Relaxed structures: ScVO4

Films of ScVO4 with (001) faces were cut to different thicknesses. Each has the bulk's composition, and bare surfaces. Indices refer to the conventional cell of the ordered crystal (I41/a). The in-plane lattice was held at the bulk's, and all atoms relaxed.

ScVO4 (I41/a), relaxed in PBEsol+U (our DFT code):
{"group": "I4_1/a", "origin": 2, "cell": {"a": 4.84, "c": 10.55}, "sites": [["O", "16f", 0.1638, 0.4883, 0.2919], ["Sc", "4a", 0, 0.25, 0.125], ["V", "4b", 0, 0.25, 0.625]]}

The (001) surface of ScVO4 (I41/a), 5.3 Å film, relaxed in PBEsol+U (our DFT code):
12
Lattice="4.8404 0 0 0 4.8404 0 0 0 17.3858" pbc="T T F"
O 4.775 0.925 6.492
O 2.485 3.915 6.492
V 3.63 0 7.328
Sc 1.21 2.42 7.537
O 2.732 1.269 8.187
O 4.529 3.571 8.187
O 0.311 1.269 9.199
O 2.109 3.571 9.199
Sc 3.63 2.42 9.848
V 1.21 0 10.058
O 2.355 0.925 10.894
O 0.065 3.915 10.894

The (001) surface of ScVO4 (I41/a), 5.3 Å film, relaxed in r2SCAN+D3(BJ) (our DFT code):
12
Lattice="4.8388 0 0 0 4.8388 0 0 0 17.3858" pbc="T T F"
O 4.771 0.917 6.481
O 2.487 3.922 6.481
V 3.629 0 7.321
Sc 1.21 2.419 7.528
O 2.736 1.264 8.179
O 4.522 3.574 8.179
O 0.317 1.264 9.206
O 2.102 3.574 9.206
Sc 3.629 2.419 9.858
V 1.21 0 10.065
O 2.351 0.917 10.905
O 0.068 3.922 10.905

The (001) surface of ScVO4 (I41/a), 7.9 Å film, relaxed in PBEsol+U (our DFT code):
18
Lattice="4.8404 0 0 0 4.8404 0 0 0 20.0227" pbc="T T F"
O 4.786 0.929 6.485
O 2.475 3.911 6.485
V 3.63 0 7.316
Sc 1.21 2.42 7.505
O 2.749 1.262 8.193
O 4.512 3.578 8.193
O 0.369 1.265 9.172
O 2.051 3.576 9.172
V 1.21 0 10.011
Sc 3.63 2.42 10.011
O 2.475 0.841 10.851
O 4.786 3.999 10.851
O 4.788 1.539 11.83
O 2.472 3.302 11.83
Sc 3.63 0 12.518
V 1.21 2.42 12.707
O 2.139 1.265 13.538
O 0.281 3.576 13.538

The (001) surface of ScVO4 (I41/a), 7.9 Å film, relaxed in r2SCAN+D3(BJ) (our DFT code):
18
Lattice="4.8388 0 0 0 4.8388 0 0 0 20.0227" pbc="T T F"
O 4.781 0.919 6.469
O 2.477 3.919 6.469
V 3.629 0 7.305
Sc 1.21 2.419 7.489
O 2.756 1.26 8.18
O 4.503 3.579 8.18
O 0.376 1.259 9.172
O 2.044 3.579 9.172
V 1.21 0 10.011
Sc 3.629 2.419 10.011
O 2.469 0.834 10.85
O 4.789 4.005 10.85
O 4.789 1.546 11.843
O 2.47 3.293 11.843
Sc 3.629 0 12.533
V 1.21 2.419 12.717
O 2.129 1.267 13.554
O 0.29 3.572 13.554

The (001) surface of ScVO4 (I41/a), 10.5 Å film, relaxed in HSE06 (our DFT code):
24
Lattice="4.8368 0 0 0 4.8368 0 0 0 22.6597" pbc="T T F"
O 4.763 0.91 6.437
O 2.492 3.927 6.437
V 3.628 0 7.266
Sc 1.209 2.418 7.485
O 2.755 1.247 8.15
O 4.501 3.59 8.15
O 0.382 1.281 9.152
O 2.036 3.555 9.152
V 1.209 0 9.967
Sc 3.628 2.418 9.959
O 2.456 0.764 10.836
O 4.8 4.072 10.836
O 4.8 1.654 11.823
O 2.456 3.183 11.823
Sc 3.628 0 12.7
V 1.209 2.418 12.693
O 2.036 1.137 13.508
O 0.382 3.7 13.508
O 4.501 1.172 14.51
O 2.755 3.665 14.51
Sc 1.209 0 15.175
V 3.628 2.418 15.394
O 2.492 1.508 16.223
O 4.763 3.329 16.223

The (001) surface of ScVO4 (I41/a), 10.5 Å film, relaxed in PBEsol (Quantum ESPRESSO):
24
Lattice="4.8368 0 0 0 4.8368 0 0 0 22.6597" pbc="T T F"
O 4.774 0.922 6.475
O 2.481 3.915 6.475
V 3.628 0 7.319
Sc 1.209 2.418 7.501
O 2.744 1.256 8.198
O 4.511 3.581 8.198
O 0.369 1.285 9.156
O 2.049 3.552 9.156
V 1.209 0 9.98
Sc 3.628 2.418 9.983
O 2.467 0.778 10.86
O 4.788 4.059 10.86
O 4.788 1.641 11.799
O 2.467 3.196 11.799
Sc 3.628 0 12.677
V 1.209 2.418 12.68
O 2.049 1.133 13.504
O 0.369 3.704 13.504
O 4.511 1.163 14.461
O 2.744 3.674 14.461
Sc 1.209 0 15.159
V 3.628 2.418 15.34
O 2.481 1.496 16.185
O 4.774 3.341 16.185

The (001) surface of ScVO4 (I41/a), 10.5 Å film, relaxed in r2SCAN (our DFT code):
24
Lattice="4.8551 0 0 0 4.8551 0 0 0 22.6597" pbc="T T F"
O 4.788 0.922 6.454
O 2.494 3.933 6.454
V 3.641 0 7.291
Sc 1.214 2.428 7.485
O 2.76 1.255 8.172
O 4.523 3.6 8.172
O 0.376 1.285 9.152
O 2.051 3.57 9.152
V 1.214 0 9.975
Sc 3.641 2.428 9.974
O 2.47 0.779 10.851
O 4.812 4.077 10.851
O 4.812 1.649 11.809
O 2.47 3.206 11.809
Sc 3.641 0 12.686
V 1.214 2.428 12.684
O 2.051 1.143 13.507
O 0.376 3.712 13.507
O 4.523 1.173 14.488
O 2.76 3.682 14.488
Sc 1.214 0 15.174
V 3.641 2.428 15.369
O 2.494 1.506 16.206
O 4.788 3.35 16.206

The (001) surface of ScVO4 (I41/a), 10.5 Å film, relaxed in PBEsol+U (our DFT code):
24
Lattice="4.8404 0 0 0 4.8404 0 0 0 22.6597" pbc="T T F"
O 4.777 0.934 6.476
O 2.484 3.907 6.476
V 3.63 0 7.311
Sc 1.21 2.42 7.504
O 2.74 1.249 8.198
O 4.521 3.591 8.198
O 0.365 1.288 9.158
O 2.055 3.552 9.158
V 1.21 0 9.979
Sc 3.63 2.42 9.989
O 2.468 0.784 10.86
O 4.793 4.057 10.86
O 4.793 1.636 11.8
O 2.468 3.204 11.8
Sc 3.63 0 12.671
V 1.21 2.42 12.681
O 2.055 1.132 13.501
O 0.365 3.708 13.501
O 4.521 1.171 14.462
O 2.74 3.669 14.462
Sc 1.21 0 15.156
V 3.63 2.42 15.348
O 2.484 1.487 16.184
O 4.777 3.354 16.184

The (001) surface of ScVO4 (I41/a), 10.5 Å film, relaxed in r2SCAN+D3(BJ) (our DFT code):
24
Lattice="4.8388 0 0 0 4.8388 0 0 0 22.6597" pbc="T T F"
O 4.775 0.921 6.459
O 2.483 3.918 6.459
V 3.629 0 7.299
Sc 1.21 2.419 7.487
O 2.75 1.251 8.181
O 4.508 3.588 8.181
O 0.374 1.279 9.155
O 2.045 3.56 9.155
V 1.21 0 9.981
Sc 3.629 2.419 9.98
O 2.464 0.781 10.856
O 4.794 4.058 10.856
O 4.794 1.638 11.804
O 2.464 3.2 11.804
Sc 3.629 0 12.679
V 1.21 2.419 12.679
O 2.045 1.14 13.505
O 0.374 3.698 13.505
O 4.508 1.169 14.478
O 2.75 3.67 14.478
Sc 1.21 0 15.172
V 3.629 2.419 15.361
O 2.483 1.498 16.201
O 4.775 3.341 16.201

The (001) surface of ScVO4 (I41/a), 13.2 Å film, relaxed in PBEsol+U (our DFT code):
30
Lattice="4.8404 0 0 0 4.8404 0 0 0 25.2966" pbc="T T F"
O 4.777 0.933 6.477
O 2.484 3.907 6.477
V 3.63 0 7.313
Sc 1.21 2.42 7.504
O 2.74 1.25 8.2
O 4.52 3.59 8.2
O 0.365 1.283 9.155
O 2.055 3.557 9.155
V 1.21 0 9.978
Sc 3.63 2.42 9.993
O 2.459 0.791 10.867
O 4.801 4.049 10.867
O 4.77 1.633 11.785
O 2.49 3.208 11.785
Sc 3.63 0 12.648
V 1.21 2.42 12.648
O 1.998 1.14 13.512
O 0.423 3.701 13.512
O 4.421 1.171 14.43
O 2.839 3.669 14.43
Sc 1.21 0 15.304
V 3.63 2.42 15.319
O 2.347 1.575 16.142
O 0.073 3.266 16.142
O 0.04 0.89 17.096
O 2.38 3.95 17.096
Sc 1.21 2.42 17.792
V 3.63 0 17.983
O 2.697 1.147 18.819
O 4.563 3.694 18.819

The (001) surface of ScVO4 (I41/a), 13.2 Å film, relaxed in r2SCAN+D3(BJ) (our DFT code):
30
Lattice="4.8388 0 0 0 4.8388 0 0 0 25.2966" pbc="T T F"
O 4.775 0.92 6.457
O 2.483 3.918 6.457
V 3.629 0 7.297
Sc 1.21 2.419 7.484
O 2.751 1.252 8.18
O 4.507 3.587 8.18
O 0.375 1.274 9.15
O 2.045 3.564 9.15
V 1.21 0 9.979
Sc 3.629 2.419 9.983
O 2.458 0.786 10.859
O 4.8 4.053 10.859
O 4.775 1.637 11.785
O 2.483 3.202 11.785
Sc 3.629 0 12.648
V 1.21 2.419 12.648
O 1.992 1.146 13.511
O 0.427 3.693 13.511
O 4.415 1.171 14.437
O 2.843 3.668 14.437
Sc 1.21 0 15.314
V 3.629 2.419 15.317
O 2.355 1.584 16.147
O 0.065 3.254 16.147
O 0.042 0.878 17.117
O 2.377 3.961 17.117
Sc 1.21 2.419 17.812
V 3.629 0 17.999
O 2.709 1.146 18.839
O 4.549 3.693 18.839
